Relaxed surfaces of AlSc3O6 (R-3)

Miller indices refer to the conventional cell with roughly a = 8.7 Å, c = 10.4 Å. A slab's termination, or an adsorbate's site, needn't be the most stable one. Unless it was free, the lattice is the bulk crystal's, which may come from another functional.

A (21-31) slab (8 Al, 48 O and 24 Sc atoms), relaxed in r2SCAN with the first 32 atoms held:
80
Lattice="6.0375 0 0 -0.6108 13.3028 0 0 0 25.7041" pbc="T T F"
Sc 3.067 4.801 10.923
Sc 1.011 7.248 10.926
Al 2.815 1.13 11.08
Sc 4.009 8.314 11.235
Sc 1.952 10.761 11.238
Sc 4.909 12.897 11.393
O -0.127 11.009 11.47
O 2.744 12.629 11.506
O 0.997 0.934 11.699
O 1.396 5.463 11.976
O 2.015 8.701 11.959
O 5.298 6.933 12.113
Al 5.63 5.092 12.448
O -0.075 3.251 12.784
O 3.208 1.483 12.937
O 3.827 4.721 12.921
O 4.226 9.249 13.197
O 1.868 10.858 13.39
O 4.739 12.478 13.426
Sc -0.296 10.59 13.504
Sc 1.214 1.87 13.661
Sc 2.66 12.725 13.659
Al 2.408 9.054 13.816
Sc 4.212 2.936 13.971
Sc 2.156 5.383 13.973
Sc 5.112 7.518 14.128
O 0.076 5.631 14.205
O 2.948 7.25 14.241
O 0.59 8.859 14.435
O 1.6 0.084 14.711
O 2.218 3.323 14.695
O 5.501 1.554 14.848
O 3.757 1.959 7.476
O 2.676 12.044 7.529
O 4.491 6.748 7.821
O 2.089 8.269 7.814
O 4.994 9.856 7.914
Sc -0.05 8.064 8.071
Sc 2.989 10.084 8.16
Sc 0.901 12.436 8.323
Sc 4.191 0.399 8.475
Sc 2.386 2.889 8.522
Al 2.768 6.64 8.474
O 0.391 3.229 8.654
O 3.181 4.76 8.708
Sc 5.361 4.955 8.675
O 0.891 6.294 8.89
O 5.114 12.341 9.247
O 2.291 0.66 9.283
O 1.193 10.731 9.258
Al 5.418 10.44 9.69
O -0.274 8.594 10.034
O 3.633 10.095 10.141
O 3.016 6.864 10.259
O 4.612 1.327 10.403
O 2.315 2.916 10.611
Sc 0.117 2.664 10.728
O 5.152 4.57 10.65
Al 5.224 13.019 15.236
O -0.463 11.189 15.512
O 2.84 9.465 15.603
O 3.433 12.669 15.616
O 4.373 3.845 16.009
O 4.843 7.185 16.12
O 2.106 5.441 16.165
Sc 2.819 7.333 16.309
Al 2.534 3.519 16.465
Sc -0.091 5.157 16.537
Sc 0.899 9.956 16.503
Sc 2.331 0.043 16.719
Sc 3.838 10.79 16.684
Sc 5.33 2.07 16.847
O 0.296 0.297 16.952
O 3.206 1.858 17.075
O 0.82 3.354 17.079
O 1.33 8.14 17.353
O 2 11.396 17.38
O 5.1 9.43 17.6
Al 5.681 7.731 17.652
O 5.624 6.1 18.216

A (31-42) slab (12 Al, 72 O and 36 Sc atoms), relaxed in r2SCAN:
120
Lattice="6.0375 0 0 -0.8144 18.8804 0 0 0 26.9243" pbc="T T F"
Sc 0.657 17.078 7.874
O 4.51 5.77 8.246
O 1.009 15.236 8.185
O 2.092 7.254 8.413
Sc 2.233 1.875 8.517
O 0.33 2.242 8.487
O 4.945 16.683 8.464
O 2.685 11.032 8.598
O 1.484 18.718 8.592
Sc -0.023 7.063 8.682
O -0.411 12.945 8.692
O 3.211 3.637 8.774
O 4.969 8.774 8.754
Al 5.321 14.748 8.813
Sc 5.368 3.972 8.883
Al 2.785 5.595 8.884
Sc 2.945 9.04 9.039
O 3.596 14.389 9.137
O 0.938 5.16 9.267
Sc 0.845 11.513 9.39
Sc 3.828 12.394 9.638
Sc 1.904 14.873 10.07
O 4.568 0.137 10.155
O 1.194 9.509 10.166
Sc 0.022 1.321 10.508
O 2.241 1.664 10.473
O 5.107 10.974 10.472
O -0.198 15.259 10.464
Sc 4.625 17.115 10.508
Al 2 18.64 10.547
Al 5.44 9.138 10.559
O 1.853 12.758 10.555
O 2.486 16.8 10.604
O 3.064 5.526 10.688
O -0.256 7.241 10.702
O 5.168 3.272 10.754
O 3.63 8.693 10.999
Sc 3.093 3.435 11.08
O 0.17 18.373 11.071
Sc 1.029 5.805 11.424
O 4.06 13.136 11.848
Sc 4.05 6.862 11.911
Sc 1.933 9.23 12.125
O 1.423 3.894 12.187
Sc -0.488 14.447 12.294
O 1.731 14.704 12.263
O -0.147 9.404 12.398
Al 2.251 12.871 12.421
Sc 4.901 11.31 12.533
O 4.493 16.367 12.492
O 2.352 18.693 12.462
O 5.958 1.598 12.579
Al 5.668 3.468 12.621
O 5.333 5.335 12.556
O 2.018 7.107 12.598
O 2.756 11.024 12.635
Sc 2.43 16.531 12.755
O 3.857 3.041 12.984
O 0.41 12.595 12.994
Sc 1.22 0.106 13.206
Sc 4.206 1.082 13.719
O 4.203 7.474 13.93
O 0.755 17.028 13.94
Sc 2.182 3.538 14.169
O 1.856 9.045 14.289
O 2.594 12.962 14.326
Al 4.981 16.601 14.304
O 4.692 18.47 14.346
O 0.119 3.701 14.432
Sc -0.289 8.759 14.392
O 5.317 14.734 14.368
O 2.261 1.375 14.463
Al 2.361 7.197 14.503
O 4.759 10.665 14.526
Sc 5.1 5.622 14.63
O 2.881 5.365 14.662
O 3.189 16.175 14.737
Sc 2.679 10.839 14.799
Sc 0.562 13.206 15.013
O 0.552 6.932 15.076
Sc 3.584 14.263 15.5
Sc 1.519 16.634 15.844
O 4.442 1.695 15.853
O 0.983 11.375 15.925
O 4.868 12.828 16.223
O 1.548 14.543 16.236
O -0.556 16.797 16.171
O 2.126 3.269 16.32
Al 2.613 1.429 16.377
Sc -0.013 2.954 16.417
O 2.759 7.311 16.369
Al 5.21 10.93 16.365
Sc 4.59 18.747 16.417
O 4.811 4.81 16.461
O 5.543 9.095 16.452
O 2.371 18.405 16.451
O 0.858 1.051 16.77
O 3.418 10.559 16.758
Sc 2.709 5.196 16.855
Sc 0.784 7.675 17.286
Sc 3.767 8.556 17.534
O 3.674 14.908 17.657
O 1.016 5.68 17.787
Sc 1.668 11.029 17.885
Al 1.828 14.474 18.041
Sc 5.282 16.097 18.041
Al 5.329 5.321 18.111
O 1.401 16.432 18.15
O 5.023 7.124 18.232
O -0.357 11.295 18.17
Sc 4.635 13.005 18.242
O 3.128 1.351 18.332
O 1.927 9.037 18.326
O 4.282 17.826 18.437
Sc 2.379 18.194 18.407
O 5.705 3.386 18.46
O 2.52 12.814 18.512
O 3.603 4.832 18.74
O 0.102 14.298 18.679
Sc 3.956 2.99 19.05

A (11-20) slab (12 Al, 72 O and 36 Sc atoms), relaxed in r2SCAN with the first 46 atoms held:
120
Lattice="8.3931 0 0 0.5858 12.0607 0 0 0 27.9215" pbc="T T F"
Sc 5.137 3.433 11.652
Sc 5.43 9.463 11.652
O 5.547 5.495 11.791
O 5.84 11.525 11.791
O 1.066 2.577 11.945
O 1.359 8.607 11.945
Sc 2.726 1.491 12.448
Sc 3.019 7.521 12.448
Sc 1.764 4.539 12.503
Sc 2.057 10.57 12.503
O 3.424 3.453 13.006
O 3.717 9.484 13.006
O 7.335 0.536 13.16
O 7.628 6.566 13.16
Sc 7.746 2.597 13.299
Sc 8.039 8.628 13.299
O 1.645 0.253 13.728
O 5.933 3.478 13.655
O 1.938 6.283 13.728
O 6.226 9.509 13.655
Sc 5.822 5.651 13.849
Sc 6.115 11.681 13.849
O 4.237 1.2 13.997
O 4.53 7.231 13.997
O 0.402 4.22 14.078
O 0.694 10.25 14.078
Al 0 0 14.646
Al 4.343 3.015 14.646
Al 0.293 6.03 14.646
Al 4.636 9.046 14.646
O 8.284 1.811 15.213
O 8.577 7.841 15.213
O 4.449 4.83 15.294
O 4.741 10.86 15.294
Sc 2.864 0.38 15.442
Sc 3.156 6.41 15.442
O 2.753 2.552 15.636
O 7.041 5.777 15.563
O 3.046 8.582 15.636
O 7.334 11.808 15.563
Sc 0.94 3.433 15.992
Sc 1.233 9.463 15.992
O 1.351 5.495 16.131
O 1.644 11.525 16.131
O 5.262 2.577 16.285
O 5.555 8.607 16.285
O 7.213 11.992 7.017
O 5.047 2.708 7.705
O 5.482 8.778 7.687
Sc 6.733 1.48 8.121
Sc 6.29 10.711 8.157
Sc 5.846 4.384 8.35
Sc 7.054 7.852 8.414
O 7.467 3.492 8.729
O 3.03 0.514 8.841
O 3.362 6.574 8.826
O 7.781 9.594 8.863
Sc 3.445 2.494 9
Sc 3.808 8.616 8.99
O 1.757 3.554 9.267
O 6.114 6.286 9.305
O 2.076 9.577 9.302
O 5.766 0.333 9.452
Sc 1.708 5.617 9.538
O 8.742 7.21 9.547
Sc 1.958 11.654 9.53
O 8.414 1.172 9.562
O 4.525 4.233 9.812
O 4.857 10.27 9.776
Al 0.164 3.016 10.198
Al 4.454 6.057 10.292
Al 0.517 9.085 10.269
Al 4.736 12.051 10.315
O 4.052 1.818 10.88
O 4.387 7.844 10.857
O 0.272 4.838 10.956
O 0.566 10.873 10.998
Sc 7.068 0.393 11.097
Sc 7.371 6.376 11.117
O 2.83 5.797 11.236
O 3.106 11.819 11.245
O 6.954 2.543 11.293
O 7.239 8.514 11.267
Sc 6.911 1.526 16.732
Sc 5.911 4.588 16.822
Sc 7.242 7.492 16.796
Sc 6.231 10.561 16.79
O 7.566 3.447 17.251
O 7.885 9.513 17.296
O 3.515 6.596 17.498
O 3.079 0.49 17.696
Sc 3.51 2.621 17.736
Sc 3.844 8.589 17.683
O 5.953 0.252 18.029
O 1.679 3.412 18.038
O 2.012 9.526 18.02
O 6.177 6.294 18.067
Sc 1.84 11.667 18.133
O 0.079 1.242 18.34
O 4.679 4.181 18.395
Sc 1.692 5.623 18.413
O 0.383 7.32 18.372
O 4.898 10.343 18.411
Al 8.387 3.135 18.844
Al 8.742 9.138 18.877
Al 4.422 0.117 18.973
Al 4.464 6.122 19.173
O 4.216 1.833 19.546
O 8.449 4.812 19.497
O 4.59 7.955 19.533
O 8.911 10.887 19.555
Sc 7.082 0.388 19.747
Sc 7.318 6.394 19.736
O 2.916 5.64 19.855
O 7.078 2.482 20.023
Sc 5.341 3.474 20.134
O 7.424 8.594 20.063
Sc 5.695 9.476 20.114
O 5.929 11.514 20.437
O 5.685 5.431 20.472

A (11-23) slab (8 Al, 48 O and 24 Sc atoms), relaxed in r2SCAN with the first 32 atoms held:
80
Lattice="6.0375 0 0 0.2036 13.6796 0 0 0 25.3304" pbc="T T F"
O 3.208 5.13 10.684
O 5.501 3.221 10.796
O 5.35 12.857 11.047
Sc 1.214 4.415 11.086
O 3.151 1.1 11.158
O 4.031 10.631 11.261
Sc 3.271 12.629 11.299
Sc 5.316 1.219 11.423
Al 5.834 11.111 11.622
Sc 0.111 7.323 11.821
Sc 2.359 9.592 11.945
O 1.6 11.591 11.983
O 2.275 7.442 12.086
Sc 4.212 4.127 12.158
O 0.28 9.365 12.198
O 5.963 5.321 12.449
O 2.218 3.412 12.56
O 0.794 0.94 12.77
Al 2.612 1.563 12.952
O 4.429 2.186 13.134
O 3.208 13.394 13.344
O 5.501 11.485 13.456
O 5.147 7.441 13.707
Sc 1.214 12.678 13.746
O 3.151 9.363 13.818
O 3.827 5.215 13.921
Sc 3.067 7.213 13.959
Sc 5.316 9.482 14.083
Al 5.63 5.695 14.282
Sc 5.945 1.907 14.481
Sc 2.156 4.176 14.605
O 1.396 6.175 14.643
O 1.237 11.842 7.554
Al 2.91 12.16 8.102
O 4.288 13.214 8.073
O 5.859 8.519 8.212
O 3.336 10.469 8.164
O 5.339 4.623 8.388
O 3.364 6.488 8.535
Sc 1.313 9.854 8.458
O 3.996 2.504 8.635
Sc 3.301 4.466 8.695
Sc 5.431 6.639 8.792
Sc 6.078 12.82 8.911
Al 5.741 2.94 9.008
O 1.561 3.371 9.228
O 0.263 1.188 9.348
Sc 2.484 1.348 9.269
Sc 4.427 9.483 9.461
O 2.251 12.948 9.603
O 6.11 10.756 9.765
O 2.374 8.817 9.944
O 0.973 6.321 10.155
Al 2.774 7 10.241
O 4.611 7.566 10.52
O 2.044 1.988 14.729
Sc 4.233 12.369 14.792
O 6.059 3.934 14.904
O 5.928 13.624 15.067
O 2.231 11.742 15.231
O 0.82 9.244 15.425
Al 2.634 9.852 15.597
O 4.451 10.491 15.783
O 3.032 8.042 15.93
O 5.282 5.991 16.344
O 3.002 3.742 16.429
Sc 2.813 1.638 16.53
O 5.023 1.976 16.61
Sc 4.905 3.999 16.564
Sc 1.088 7.274 16.605
O 3.926 13.437 16.724
Al 5.574 0.172 16.872
Sc 6.064 10.178 17.088
Sc 2.181 12.309 17.221
O 1.256 0.7 17.299
Sc 4.019 7.256 17.402
O 2.117 10.332 17.371
O 6.202 12.21 17.516
O 5.676 8.349 17.777
O 2.294 6.543 17.925

A (21-34) slab (12 Al, 72 O and 36 Sc atoms), relaxed in r2SCAN:
120
Lattice="6.0375 0 0 0.4072 19.28 0 0 0 25.2015" pbc="T T F"
O 4.018 9.509 7.514
O 5.328 11.686 7.62
Sc 4.218 2.71 7.748
O 1.339 18.884 7.675
O 2.33 2.136 7.833
O 5.667 4.212 7.76
O 2.336 6.39 7.856
Sc 3.319 11.536 7.896
O 5.926 15.598 7.886
Sc 0.39 6.026 7.954
Al 5.729 9.951 8.028
O 3.381 13.518 7.962
Al 2.61 0.18 8.128
O 4.376 0.788 8.113
O 0.249 8.115 8.116
Sc 2.435 8.468 8.119
O 3.458 17.682 8.139
O 1.536 10.362 8.223
Sc 5.474 13.675 8.254
Sc 1.446 16.89 8.279
Sc 4.479 16.427 9.228
Sc 5.942 0.298 9.261
O 3.745 3.79 9.435
O 5.113 6.045 9.54
O 1.009 13.172 9.535
O 2.464 15.663 9.611
Sc 3.057 5.785 9.661
Al 2.81 13.817 9.743
O 2.011 0.527 9.833
Sc 2.041 2.634 9.813
Al 5.529 4.2 9.77
O 6.226 17.564 9.75
O 5.997 2.409 9.926
O 3.14 7.943 9.907
O 5.533 9.993 9.852
O 3.213 11.847 9.938
O 1.278 4.751 9.992
O 4.643 14.331 10.048
Sc 5.299 7.994 10.195
Sc 1.208 11.189 10.239
O 4.066 17.273 11.184
O 4.968 0.237 11.268
Sc 4.208 10.738 11.318
O 0.796 7.503 11.427
Sc 6.156 13.935 11.353
Sc 3.306 19.228 11.534
O 5.334 4.279 11.644
O 2.209 9.968 11.584
O 2.285 14.003 11.617
Al 5.854 17.695 11.6
O 2.947 2.178 11.662
Al 2.606 8.099 11.741
O 5.97 11.858 11.725
Sc 2.395 16.144 11.715
O 2.998 6.17 11.792
Sc 5.081 2.182 11.886
O 4.434 8.662 12.008
O 6.336 15.901 11.972
Sc 0.993 5.463 12.082
O 1.622 18.115 12.056
Sc 4.027 4.968 13.119
O 3.805 11.596 13.145
O 0.585 1.769 13.193
O 5.128 13.81 13.23
Sc 5.976 8.249 13.315
O 2.021 4.261 13.41
Al 2.414 2.332 13.461
O 2.072 8.253 13.539
Sc 3.032 13.567 13.486
O 5.494 17.852 13.477
O 2.81 0.463 13.618
O 5.723 6.152 13.557
Al 5.61 12.016 13.601
O 3.142 15.708 13.585
Sc 2.121 10.483 13.667
O 4.223 2.928 13.775
Sc 5.308 15.776 13.848
O 6.089 10.194 13.934
Sc 1.218 18.973 13.883
O 1.36 12.438 14.018
Sc 5.758 2.437 15.007
Sc 4.219 18.522 14.962
O 3.742 5.68 15.209
O 0.784 15.38 15.154
O 5.524 0.438 15.349
O 1.88 2.488 15.295
O 5.059 8.022 15.275
O 2.213 17.864 15.264
Al 5.527 6.231 15.432
Sc 2.978 7.797 15.389
O 3.008 9.903 15.369
Sc 1.962 4.646 15.54
O 5.238 12.146 15.451
Al 2.616 15.894 15.459
O 2.963 14.048 15.59
O 5.944 4.386 15.662
O 4.418 16.539 15.667
O 1.274 6.641 15.767
Sc 5.115 10.133 15.941
Sc 0.948 13.284 15.974
Sc 3.981 12.82 16.923
Sc 5.99 16.036 16.947
O 3.483 0.069 16.978
Sc 2.584 1.963 17.082
O 4.771 2.316 17.086
O 0.644 9.643 17.089
Al 2.409 10.25 17.074
O 1.969 12.029 17.062
Al 5.328 0.48 17.173
Sc 4.63 4.405 17.248
O 2.046 16.193 17.239
O 2.683 4.041 17.345
O 5.538 14.113 17.316
Sc 2.108 18.175 17.305
O 5.39 6.218 17.441
O 2.689 8.295 17.369
Sc 0.802 7.721 17.453
O 4.087 10.827 17.527
O 6.136 18.025 17.581
O 1.002 0.922 17.687

A (22-43) slab (12 Al, 72 O and 36 Sc atoms), relaxed in r2SCAN with the first 46 atoms held:
120
Lattice="8.3931 0 0 3.9036 14.3501 0 0 0 25.7527" pbc="T T F"
Sc 9.14 8.444 10.869
O 7.766 10.1 11.007
O 6.363 0.956 11.106
O 5.055 13.119 11.098
Al 11.857 14.213 11.102
O 3.652 3.975 11.197
Sc 2.278 5.631 11.335
O 10.938 12.541 11.393
Sc 2.14 2.447 11.585
O 6.162 6.007 11.858
O 8.865 6.641 11.876
O 3.502 0.884 11.956
Al 7.807 5.068 12.014
Sc 4.258 11.32 11.981
Sc 6.867 13.166 12.047
O 3.719 9.253 12.072
O 6.749 3.495 12.152
O 9.452 4.129 12.17
Sc 5.082 7.689 12.443
O 8.58 11.946 12.635
Sc 4.944 4.505 12.693
O 3.57 6.162 12.831
O 9.251 9.18 12.922
Al 7.661 10.274 12.926
O 6.07 11.368 12.93
O 7.848 0.036 13.021
Sc 6.474 1.693 13.159
O 6.742 8.602 13.217
Sc 10.24 12.859 13.409
O 1.966 2.069 13.682
O 4.669 2.703 13.7
Al 3.611 1.13 13.838
Sc 8.455 7.382 13.805
O 3.209 11.295 13.78
O 7.916 5.314 13.896
Sc 2.67 9.228 13.871
O 5.256 0.19 13.994
O 6.456 13.907 13.976
Sc 9.278 3.751 14.267
Sc 0.747 0.567 14.517
O 4.383 8.007 14.459
O 7.766 2.223 14.655
O 5.055 5.242 14.746
Al 3.464 6.335 14.75
O 10.267 7.429 14.754
O 7.555 10.448 14.845
O 8.997 9.095 7.153
O 9.811 6.417 7.468
O 3.333 11.812 7.558
Al 8.462 7.542 7.691
O 7.304 6.166 7.769
Sc 10.452 10.131 7.918
Sc 10.494 13.354 7.908
O 8.775 14.34 8.173
Sc 8.786 4.765 8.349
O 3.479 8.683 8.301
O 6.071 13.862 8.283
O 8.426 2.765 8.39
Sc 3.083 6.689 8.471
O 6.635 11.388 8.507
O 9.266 11.874 8.527
Al 7.63 12.922 8.546
Sc 1.199 1.19 8.88
O 4.638 5.427 8.913
Sc 4.825 12.315 8.882
O 11.848 14.05 9.172
O 2.211 4.816 9.327
O 5.337 2.793 9.384
Al 3.85 3.837 9.44
O 7.832 8.021 9.365
O 2.86 2.167 9.532
Sc 6.494 9.685 9.537
Sc 6.325 6.328 9.585
Sc 4.573 0.955 10.012
O 10.354 9.921 10.044
Sc 7.156 2.756 10.145
O 7.721 4.822 10.109
Al 3.631 8.995 10.138
O 4.65 10.576 10.069
O 2.544 7.412 10.349
O 5.275 8.063 10.306
O 7.939 13.177 10.325
Sc 9.28 11.607 10.619
O 0.513 1.489 10.818
O 2.5 4.721 15.039
Sc 6.254 12.133 14.99
Sc 6.06 8.936 15.164
O 7.35 7.384 15.549
O 4.387 13.106 15.487
Al 3.352 11.526 15.603
O 3.576 1.458 15.704
Sc 4.268 3.478 15.653
Sc 6.851 5.237 15.8
O 4.959 10.603 15.82
O 10.231 12.572 15.817
O 10.745 9.989 15.86
Sc 8.839 10.925 16.31
Al 7.485 2.347 16.423
O 8.574 3.959 16.353
O 7.577 12.478 16.433
Sc 8.694 14.247 16.41
O 6.069 3.456 16.466
O 3.442 6.505 16.667
O 0.654 1.182 16.79
O 6.553 0.835 16.936
Sc 10.414 8.19 16.897
Sc 1.804 5.022 16.951
Sc 11.818 13.777 17.126
Al 7.644 7.643 17.321
O 8.641 9.186 17.344
O 6.012 8.688 17.425
Sc 2.587 1.629 17.458
O 3.047 3.576 17.48
O 9.195 6.691 17.568
O 6.512 6.208 17.683
Sc 4.599 10.198 17.777
O 3.644 11.897 17.776
Sc 4.796 7.11 17.935
O 3.815 0.367 18.065
O 3.49 8.665 18.295

A (12-32) slab (10 Al, 60 O and 30 Sc atoms), relaxed in r2SCAN:
100
Lattice="8.3931 0 0 -0.2929 10.57 0 0 0 27.0281" pbc="T T F"
Sc 0.556 5.805 7.708
O 0.087 3.955 7.865
O 7.529 9.164 7.891
Sc 6.591 0.217 8.042
O 4.867 6.53 7.995
O 4.872 1.207 8.098
O 2.173 0.772 8.3
O 2.254 6.069 8.422
Sc 1.245 2.486 8.687
Sc 6.157 7.722 8.668
Al 3.435 10.469 8.743
Al 3.933 5.235 8.777
O 5.362 4.098 8.885
O 5.07 9.459 8.936
O 2.435 8.979 8.951
O 2.888 3.587 9.132
O 7.729 6.292 9.139
O 7.947 1.097 9.151
Sc 0.632 9.913 9.182
Sc 7.149 4.226 9.646
Sc 4.573 2.46 9.802
Sc 2.313 7.385 10.188
O 4.024 0.453 10.452
O 0.526 3.13 10.499
O 3.663 5.698 10.529
O 0.442 8.378 10.589
O 6.166 7.757 10.738
O 6.388 2.635 10.849
Al 7.826 6.863 11.026
Al 7.945 1.565 11.072
Sc 2.175 4.247 11.084
Sc 5.048 9.526 11.079
O 1.12 0.486 11.172
O 1.066 5.991 11.321
O 6.773 5.328 11.393
O 6.726 10.549 11.628
O 3.521 2.765 11.685
O 3.577 8.111 11.655
Sc 4.976 6.45 11.86
Sc 2.92 0.755 12.131
Sc 0.05 9.451 12.368
Sc 6.477 3.728 12.724
O 7.9 7.44 12.841
O 7.849 2.081 12.925
O 4.368 10.2 12.975
O 4.704 4.831 13.127
O 1.972 4.227 13.196
O 1.859 9.673 13.311
Al 3.611 3.316 13.514
Sc 0.893 5.981 13.453
Al 3.464 8.601 13.514
Sc 6.328 0.651 13.575
O 5.07 7.529 13.717
O 5.249 2.405 13.832
O 2.517 1.801 13.901
O 7.765 4.551 14.103
O 2.561 7.002 14.053
O 7.421 9.762 14.187
Sc 0.745 2.904 14.304
Sc 6.878 7.751 14.66
Sc 4.301 5.877 14.897
Sc 2.246 0.182 15.168
O 3.701 3.867 15.343
O 0.203 6.653 15.4
O 3.352 9.091 15.373
O 0.448 1.304 15.635
O 6.155 0.641 15.707
Sc 5.046 2.385 15.944
O 6.101 6.146 15.856
Sc 1.881 7.676 15.949
Al 7.67 5.067 15.956
Al 7.496 10.339 16.002
O 0.833 3.997 16.179
O 0.763 9.445 16.29
O 6.486 8.824 16.439
O 3.558 0.933 16.499
O 6.695 3.502 16.529
O 3.197 6.179 16.576
Sc 4.615 9.817 16.84
Sc 2.648 4.172 17.226
Sc 0.073 2.406 17.382
Sc 6.296 7.289 17.846
O 7.885 0.34 17.889
O 4.334 3.045 17.896
O 7.668 5.535 17.877
O 1.859 2.534 18.143
O 1.859 7.743 18.092
O 4.493 8.223 18.077
Al 3.289 1.397 18.251
Sc 5.976 4.146 18.341
Al 3.494 6.733 18.285
Sc 0.772 9.48 18.36
O 4.967 0.563 18.606
O 5.049 5.86 18.728
O 2.349 5.425 18.93
O 2.354 0.102 19.033
Sc 0.631 6.415 18.986
O 7.793 8.038 19.137
O 7.134 2.677 19.163
Sc 6.665 0.827 19.32

A (3-1-24) slab (12 Al, 72 O and 36 Sc atoms), relaxed in r2SCAN:
120
Lattice="6.0375 0 0 -0.4072 19.28 0 0 0 26.2953" pbc="T T F"
O 4.019 6.62 7.438
O 3.353 0.096 7.624
Sc 5.347 0.431 7.812
O 4.45 10.452 7.839
Sc 2.482 5.237 7.949
Sc 3.849 8.57 7.963
O 4.64 2.288 8.194
O 0.515 5.096 8.175
O 1.216 12.107 8.328
O 2.597 15.507 8.351
O 1.063 1.291 8.622
Al 2.925 1.642 8.602
Al 5.59 11.507 8.589
O 2.119 8.743 8.807
Sc 2.86 17.556 8.834
O 4.89 18.066 8.786
Sc 1.064 14.249 8.889
O 2.421 3.445 9.063
Sc 0.179 3.168 9.158
Sc 5.281 6.204 9.323
O -0.302 15.564 9.344
O 4.953 12.942 9.375
O 2.993 5.991 9.606
Sc 2.06 10.67 9.612
Sc 3.951 14.697 9.778
O 4.416 8.123 9.9
O 0.048 10.634 10.105
O 3.212 0.869 10.17
O 1.26 17.754 10.157
Al 5.491 17.17 10.279
Al 2.525 7.617 10.401
O 5.144 4.516 10.475
O 3.69 16.63 10.54
O 0.709 7.014 10.615
O 1.993 14.281 10.631
Sc 1.284 0.487 10.802
Sc 3.079 4.452 10.91
O 0.008 2.142 11.043
Sc -0.149 8.852 11.187
O 2.921 11.68 11.156
O 2.003 9.16 11.313
Sc 5.035 12.036 11.355
O 5.205 18.748 11.435
Sc 1.978 16.335 11.628
Sc 4.302 1.037 11.797
O 2.991 6.565 11.929
O 4.21 13.887 11.873
O -0.062 16.36 11.97
O 1.425 4.231 12.074
Al 5.677 3.634 12.152
Al 2.388 13.285 12.172
O 3.882 3.045 12.261
O 4.891 10.264 12.499
O 0.56 12.717 12.47
O 2.232 0.804 12.606
Sc 1.006 6.256 12.643
Sc 2.823 10.274 12.798
O 5.738 7.863 13.056
Sc 5.722 14.61 13.065
O 2.734 17.459 13.14
O 5.319 5.159 13.24
O 1.879 14.843 13.156
Sc 4.928 17.691 13.23
Sc 2.197 2.748 13.498
Sc 4.013 6.766 13.652
O 2.788 12.217 13.689
O 4.459 0.304 13.825
O 0.129 2.758 13.797
O 1.137 9.977 14.035
Al 5.38 9.388 14.143
Al 2.224 19.016 14.124
O 3.595 8.791 14.221
O 4.674 15.942 14.326
O 2.028 6.456 14.366
O 0.403 18.415 14.422
Sc 0.718 11.985 14.499
Sc 2.634 15.967 14.667
Sc -0.015 0.986 14.941
O 5.445 13.554 14.861
O 3.016 3.861 14.982
O 2.098 1.341 15.139
Sc 5.168 4.17 15.108
O 5.012 10.879 15.253
Sc 1.94 8.569 15.385
Sc 3.736 12.534 15.493
O 4.311 6.008 15.68
O 2.619 18.021 15.665
O -0.125 8.505 15.82
O 0.922 15.672 15.756
Al 2.495 5.404 15.894
Al 5.158 15.131 16.016
O 1.808 12.153 16.126
O 3.352 14.547 16.139
O 4.971 2.387 16.19
O 0.603 4.898 16.395
Sc 0.661 17.604 16.517
Sc 2.959 2.351 16.683
O 2.027 7.03 16.69
O 0.067 0.079 16.92
Sc 5.776 6.818 16.972
O 4.915 16.737 16.952
Sc 4.84 9.853 17.138
O 2.598 9.576 17.233
Sc 3.548 18.053 17.407
O 2.901 4.278 17.488
O -0.277 14.236 17.51
Sc 1.752 14.745 17.461
Al 5.467 1.514 17.707
Al 2.095 11.379 17.693
O 3.956 11.731 17.673
O 2.015 16.794 17.944
O 3.803 0.915 17.967
O 4.504 7.926 18.12
O 0.379 10.733 18.102
Sc 1.17 4.452 18.333
Sc 2.538 7.784 18.347
O 0.57 2.569 18.456
Sc 5.709 12.591 18.484
O 1.667 12.925 18.671
O 1.001 6.402 18.857
